Relaxed structures: In0.75Ga0.25As/GaSb on InAs0.875P0.125(001)

Each layer is strained to the substrate's lattice, and an alloy is one quasirandom cell.

Bulk In0.75Ga0.25As, strained in its (001) plane (16 As, 4 Ga and 12 In atoms), relaxed in r2SCAN+rVV10:
32
Lattice="8.5716 0 0 0 8.5716 0 0 0 11.7767" pbc="T T T"
In 4.304 0.019 0.715
In 8.553 0.022 0.698
Ga 4.307 4.268 0.715
In 8.555 4.266 0.699
As 2.253 4.272 2.117
As 6.323 4.285 2.148
As 2.15 0.006 2.204
As 6.423 8.57 2.236
In 2.204 2.16 3.699
In 6.371 2.163 3.707
In 2.207 6.406 3.707
In 6.376 6.407 3.714
As 0.003 2.152 5.121
As 8.568 6.419 5.154
As 4.286 2.142 5.321
As 4.304 6.429 5.351
In 8.551 4.268 6.645
Ga 4.3 0.019 6.671
In 8.55 0.019 6.652
Ga 4.301 4.266 6.661
As 2.246 0 8.042
As 2.238 4.284 8.01
As 6.318 0.099 8.127
As 6.33 4.192 8.094
In 2.192 2.161 9.544
Ga 6.365 2.167 9.542
In 2.202 6.41 9.543
In 6.374 6.413 9.542
As 8.467 2.145 10.894
As 4.378 2.24 11.044
As 0.002 6.43 10.981
As 4.289 6.33 11.13

A superlattice of the two layers (24 As, 29 Ga, 19 In and 24 Sb atoms), relaxed in r2SCAN:
96
Lattice="8.5716 0 0 0 8.5716 0 0 0 36.1362" pbc="T T T"
In 0.001 4.29 0.737
Ga 4.284 4.29 0.686
In 0.002 8.568 0.737
In 4.285 8.567 0.694
As 2.267 4.298 2.14
As 6.304 4.29 2.126
As 2.167 8.557 2.233
As 6.406 8.566 2.221
In 2.212 2.162 3.695
In 6.359 2.164 3.693
In 2.214 6.406 3.745
In 6.364 6.406 3.711
As 8.569 2.155 5.103
As 8.555 6.419 5.154
As 4.287 2.144 5.319
As 4.311 6.428 5.366
In 8.543 0.024 6.641
In 8.545 4.265 6.639
Ga 4.299 0.023 6.67
Ga 4.301 4.264 6.662
As 2.242 0.002 8.031
As 2.235 4.285 8.002
As 6.314 0.1 8.118
As 6.327 4.192 8.088
In 2.191 2.161 9.532
Ga 6.356 2.167 9.526
In 2.205 6.412 9.531
In 6.368 6.415 9.53
As 8.461 2.145 10.86
As 4.377 2.238 11.034
As 0 6.432 10.954
As 4.289 6.334 11.126
In 8.547 0.028 12.434
In 8.55 4.263 12.431
In 4.306 0.024 12.493
Ga 4.308 4.266 12.482
As 2.126 0.02 13.949
As 2.232 4.26 13.853
As 6.34 4.281 13.9
As 6.443 0.003 14
In 2.16 6.401 15.412
In 2.16 2.166 15.453
In 6.414 2.168 15.471
In 6.416 6.401 15.46
As 4.282 2.146 17.013
As 0.007 2.165 16.979
As 0.014 6.405 16.961
As 4.274 6.424 16.994
Ga 0.006 4.288 18.307
Ga 4.282 4.288 18.323
Ga 0.006 8.567 18.271
Ga 4.283 8.567 18.311
Sb 2.14 4.286 19.846
Sb 6.435 4.288 19.837
Sb 2.135 8.569 19.83
Sb 6.44 8.567 19.821
Ga 2.141 2.139 21.362
Ga 6.437 2.139 21.355
Ga 2.141 6.431 21.365
Ga 6.436 6.431 21.36
Sb 0.001 2.141 22.898
Sb 4.291 2.14 22.889
Sb 0.002 6.429 22.9
Sb 4.29 6.43 22.891
Ga 0.002 0 24.43
Ga 4.29 0 24.425
Ga 0.002 4.285 24.429
Ga 4.29 4.285 24.424
Sb 2.146 -0.001 25.956
Sb 6.431 -0.001 25.958
Sb 2.145 4.285 25.96
Sb 6.432 4.285 25.962
Ga 2.145 2.139 27.49
Ga 6.433 2.139 27.491
Ga 2.145 6.431 27.491
Ga 6.433 6.431 27.491
Sb 0.003 2.133 29.028
Sb 4.288 2.139 29.02
Sb 0.003 6.437 29.028
Sb 4.289 6.431 29.02
Ga 0.002 4.285 30.545
Ga 4.288 4.285 30.544
Ga 0.001 0 30.585
Ga 4.288 0 30.557
Sb 2.163 0.001 32.109
Sb 6.412 0.001 32.111
Sb 2.144 4.285 32.069
Sb 6.431 4.285 32.071
Ga 2.163 2.162 33.625
Ga 6.411 2.162 33.629
Ga 2.163 6.41 33.623
Ga 6.411 6.409 33.625
Sb 0.004 2.144 35.119
Sb 0.003 6.427 35.112
Sb 4.284 2.23 35.183
Sb 4.286 6.342 35.175
